Relaxed structures: TiCr2AlC2

In TiCr2AlC2, every Ti atom was replaced by Zr, Mo, Hf or Ta. Each began in the structure of TiCr2AlC2, and the atoms and the lattice relaxed within its symmetry.

TiCr2AlC2 (P63/mmc), spin-polarized, relaxed in r2SCAN:
{"group": "P6_3/mmc", "cell": {"a": 2.964, "c": 17.784}, "sites": [["Al", "2b", 0, 0, 0.25], ["C", "4f", "1/3", "2/3", 0.5746], ["Cr", "4f", "1/3", "2/3", 0.1298], ["Ti", "2a", 0, 0, 0]]}

TiCr2AlC2 (P63/mmc), spin-polarized, relaxed in r2SCAN+rVV10:
{"group": "P6_3/mmc", "cell": {"a": 2.955, "c": 17.75}, "sites": [["Al", "2b", 0, 0, 0.25], ["C", "4f", "1/3", "2/3", 0.5747], ["Cr", "4f", "1/3", "2/3", 0.1301], ["Ti", "2a", 0, 0, 0]]}

ZrCr2AlC2 (P63/mmc), spin-polarized, relaxed in PBEsol:
{"group": "P6_3/mmc", "cell": {"a": 3.003, "c": 18.066}, "sites": [["Al", "2b", 0, 0, 0.25], ["C", "4f", "1/3", "2/3", 0.5839], ["Cr", "4f", "1/3", "2/3", 0.1352], ["Zr", "2a", 0, 0, 0]]}

ZrCr2AlC2 (P63/mmc), spin-polarized, relaxed in r2SCAN+rVV10:
{"group": "P6_3/mmc", "cell": {"a": 3.079, "c": 18.159}, "sites": [["Al", "2b", 0, 0, 0.25], ["C", "4f", "1/3", "2/3", 0.583], ["Cr", "4f", "1/3", "2/3", 0.1333], ["Zr", "2a", 0, 0, 0]]}

MoCr2AlC2 (P63/mmc), spin-polarized, relaxed in PBEsol:
{"group": "P6_3/mmc", "cell": {"a": 2.933, "c": 17.542}, "sites": [["Al", "2b", 0, 0, 0.25], ["C", "4f", "1/3", "2/3", 0.5771], ["Cr", "4f", "1/3", "2/3", 0.1301], ["Mo", "2a", 0, 0, 0]]}

MoCr2AlC2 (P63/mmc), spin-polarized, relaxed in r2SCAN+rVV10:
{"group": "P6_3/mmc", "cell": {"a": 3.0, "c": 17.583}, "sites": [["Al", "2b", 0, 0, 0.25], ["C", "4f", "1/3", "2/3", 0.5765], ["Cr", "4f", "1/3", "2/3", 0.1291], ["Mo", "2a", 0, 0, 0]]}

HfCr2AlC2 (P63/mmc), spin-polarized, relaxed in PBEsol:
{"group": "P6_3/mmc", "cell": {"a": 2.99, "c": 17.959}, "sites": [["Al", "2b", 0, 0, 0.25], ["C", "4f", "1/3", "2/3", 0.5817], ["Cr", "4f", "1/3", "2/3", 0.1345], ["Hf", "2a", 0, 0, 0]]}

HfCr2AlC2 (P63/mmc), spin-polarized, relaxed in r2SCAN+rVV10:
{"group": "P6_3/mmc", "cell": {"a": 3.061, "c": 18.073}, "sites": [["Al", "2b", 0, 0, 0.25], ["C", "4f", "1/3", "2/3", 0.5805], ["Cr", "4f", "1/3", "2/3", 0.1326], ["Hf", "2a", 0, 0, 0]]}

TaCr2AlC2 (P63/mmc), spin-polarized, relaxed in PBEsol:
{"group": "P6_3/mmc", "cell": {"a": 2.967, "c": 17.692}, "sites": [["Al", "2b", 0, 0, 0.25], ["C", "4f", "1/3", "2/3", 0.5779], ["Cr", "4f", "1/3", "2/3", 0.1323], ["Ta", "2a", 0, 0, 0]]}

TaCr2AlC2 (P63/mmc), spin-polarized, relaxed in r2SCAN+rVV10:
{"group": "P6_3/mmc", "cell": {"a": 3.019, "c": 17.818}, "sites": [["Al", "2b", 0, 0, 0.25], ["C", "4f", "1/3", "2/3", 0.577], ["Cr", "4f", "1/3", "2/3", 0.1312], ["Ta", "2a", 0, 0, 0]]}

TaCr2AlC2 (P63/mmc), spin-polarized, relaxed in HSE06:
{"group": "P6_3/mmc", "cell": {"a": 3.046, "c": 18.004}, "sites": [["Al", "2b", 0, 0, 0.25], ["C", "4f", "1/3", "2/3", 0.5749], ["Cr", "4f", "1/3", "2/3", 0.1294], ["Ta", "2a", 0, 0, 0]]}

ZrCr2AlC2 (P63/mmc), held on the lattice of TiCr2AlC2, relaxed in r2SCAN:
{"group": "P6_3/mmc", "cell": {"a": 2.964, "c": 17.785}, "sites": [["Al", "2b", 0, 0, 0.25], ["C", "4f", "1/3", "2/3", 0.5848], ["Cr", "4f", "1/3", "2/3", 0.1385], ["Zr", "2a", 0, 0, 0]]}

ZrCr2AlC2 (P63/mmc), held on the lattice of TiCr2AlC2, relaxed in PBEsol:
{"group": "P6_3/mmc", "cell": {"a": 2.879, "c": 17.683}, "sites": [["Al", "2b", 0, 0, 0.25], ["C", "4f", "1/3", "2/3", 0.5849], ["Cr", "4f", "1/3", "2/3", 0.1398], ["Zr", "2a", 0, 0, 0]]}

ZrCr2AlC2 (P63/mmc), held on the lattice of TiCr2AlC2, relaxed in r2SCAN+rVV10:
{"group": "P6_3/mmc", "cell": {"a": 2.955, "c": 17.75}, "sites": [["Al", "2b", 0, 0, 0.25], ["C", "4f", "1/3", "2/3", 0.5849], ["Cr", "4f", "1/3", "2/3", 0.1387], ["Zr", "2a", 0, 0, 0]]}
